Relaxed crystal structures

Ba2CuS3 (Immm), relaxed in r2SCAN+rVV10:
{"group": "Immm", "cell": {"a": 4.329, "b": 4.799, "c": 15.299}, "sites": [["Ba", "4i", 0, 0, 0.3547], ["Cu", "2a", 0, 0, 0], ["S", "2d", 0.5, 0, 0.5], ["S", "4i", 0, 0, 0.1494]]}

MnTh2N3 (Immm), relaxed in r2SCAN+rVV10:
{"group": "Immm", "cell": {"a": 3.548, "b": 3.794, "c": 12.76}, "sites": [["Th", "4i", 0, 0, 0.3546], ["Mn", "2a", 0, 0, 0], ["N", "2d", 0.5, 0, 0.5], ["N", "4i", 0, 0, 0.1633]]}

Ce2MnN3 (Immm), relaxed in r2SCAN+rVV10:
{"group": "Immm", "cell": {"a": 3.473, "b": 3.774, "c": 12.439}, "sites": [["Ce", "4i", 0, 0, 0.353], ["Mn", "2a", 0, 0, 0], ["N", "2d", 0.5, 0, 0.5], ["N", "4i", 0, 0, 0.1628]]}

La2MnN3 (Immm), relaxed in r2SCAN+rVV10:
{"group": "Immm", "cell": {"a": 3.609, "b": 3.9, "c": 12.878}, "sites": [["La", "4i", 0, 0, 0.3508], ["Mn", "2a", 0, 0, 0], ["N", "2d", 0.5, 0, 0.5], ["N", "4i", 0, 0, 0.1571]]}

Ce2MnN3 (Immm), relaxed in PBEsol:
{"group": "Immm", "cell": {"a": 3.428, "b": 3.685, "c": 12.35}, "sites": [["Ce", "4i", 0, 0, 0.3533], ["Mn", "2a", 0, 0, 0], ["N", "2d", 0.5, 0, 0.5], ["N", "4i", 0, 0, 0.163]]}

Ba2PdHO2 (Immm), relaxed in r2SCAN+rVV10:
{"group": "Immm", "cell": {"a": 3.905, "b": 3.847, "c": 13.464}, "sites": [["Ba", "4i", 0, 0, 0.3533], ["Pd", "2a", 0, 0, 0], ["H", "2d", 0.5, 0, 0.5], ["O", "4i", 0, 0, 0.1578]]}

Sr2PdHO2 (Immm), relaxed in r2SCAN+rVV10:
{"group": "Immm", "cell": {"a": 3.571, "b": 3.677, "c": 13.202}, "sites": [["Sr", "4i", 0, 0, 0.3499], ["Pd", "2a", 0, 0, 0], ["H", "2d", 0.5, 0, 0.5], ["O", "4i", 0, 0, 0.1625]]}

Ra2PdHO2 (Immm), relaxed in r2SCAN+rVV10:
{"group": "Immm", "cell": {"a": 4.068, "b": 3.924, "c": 13.692}, "sites": [["Ra", "4i", 0, 0, 0.3546], ["Pd", "2a", 0, 0, 0], ["H", "2d", 0.5, 0, 0.5], ["O", "4i", 0, 0, 0.1557]]}

Ra2PdO3 (Immm), relaxed in r2SCAN+rVV10:
{"group": "Immm", "cell": {"a": 3.974, "b": 4.137, "c": 13.557}, "sites": [["Ra", "4i", 0, 0, 0.3551], ["Pd", "2a", 0, 0, 0], ["O", "2d", 0.5, 0, 0.5], ["O", "4i", 0, 0, 0.1519]]}

Ba2RhHO2 (Immm), relaxed in r2SCAN:
{"group": "Immm", "cell": {"a": 4.036, "b": 3.699, "c": 13.526}, "sites": [["Ba", "4i", 0, 0, 0.353], ["Rh", "2a", 0, 0, 0], ["H", "2d", 0.5, 0, 0.5], ["O", "4i", 0, 0, 0.1557]]}

Ba2AgO3 (Immm), relaxed in r2SCAN+rVV10:
{"group": "Immm", "cell": {"a": 3.716, "b": 4.287, "c": 13.476}, "sites": [["Ba", "4i", 0, 0, 0.3526], ["Ag", "2a", 0, 0, 0], ["O", "2d", 0.5, 0, 0.5], ["O", "4i", 0, 0, 0.1578]]}

Ba2PdO2N (Immm), relaxed in r2SCAN:
{"group": "Immm", "cell": {"a": 3.937, "b": 3.967, "c": 13.584}, "sites": [["Ba", "4i", 0, 0, 0.3523], ["Pd", "2a", 0, 0, 0], ["N", "2d", 0.5, 0, 0.5], ["O", "4i", 0, 0, 0.1542]]}

La2CuN3 (Immm), relaxed in r2SCAN+rVV10:
{"group": "Immm", "cell": {"a": 3.634, "b": 3.911, "c": 12.576}, "sites": [["La", "4i", 0, 0, 0.3531], ["Cu", "2a", 0, 0, 0], ["N", "2d", 0.5, 0, 0.5], ["N", "4i", 0, 0, 0.1574]]}

Ac2IrN3 (Immm), relaxed in r2SCAN+rVV10:
{"group": "Immm", "cell": {"a": 3.916, "b": 3.802, "c": 13.515}, "sites": [["Ac", "4i", 0, 0, 0.3506], ["Ir", "2a", 0, 0, 0], ["N", "2d", 0.5, 0, 0.5], ["N", "4i", 0, 0, 0.1628]]}

Ac2OsN3 (Immm), relaxed in r2SCAN+rVV10:
{"group": "Immm", "cell": {"a": 3.908, "b": 3.899, "c": 13.279}, "sites": [["Ac", "4i", 0, 0, 0.354], ["Os", "2a", 0, 0, 0], ["N", "2d", 0.5, 0, 0.5], ["N", "4i", 0, 0, 0.1567]]}

Ac2PtN3 (Immm), relaxed in r2SCAN+rVV10:
{"group": "Immm", "cell": {"a": 3.837, "b": 3.93, "c": 13.398}, "sites": [["Ac", "4i", 0, 0, 0.3517], ["Pt", "2a", 0, 0, 0], ["N", "2d", 0.5, 0, 0.5], ["N", "4i", 0, 0, 0.1623]]}

Ba2AuO3 (Immm), relaxed in r2SCAN+rVV10:
{"group": "Immm", "cell": {"a": 3.725, "b": 4.421, "c": 13.214}, "sites": [["Ba", "4i", 0, 0, 0.354], ["Au", "2a", 0, 0, 0], ["O", "2d", 0.5, 0, 0.5], ["O", "4i", 0, 0, 0.1569]]}
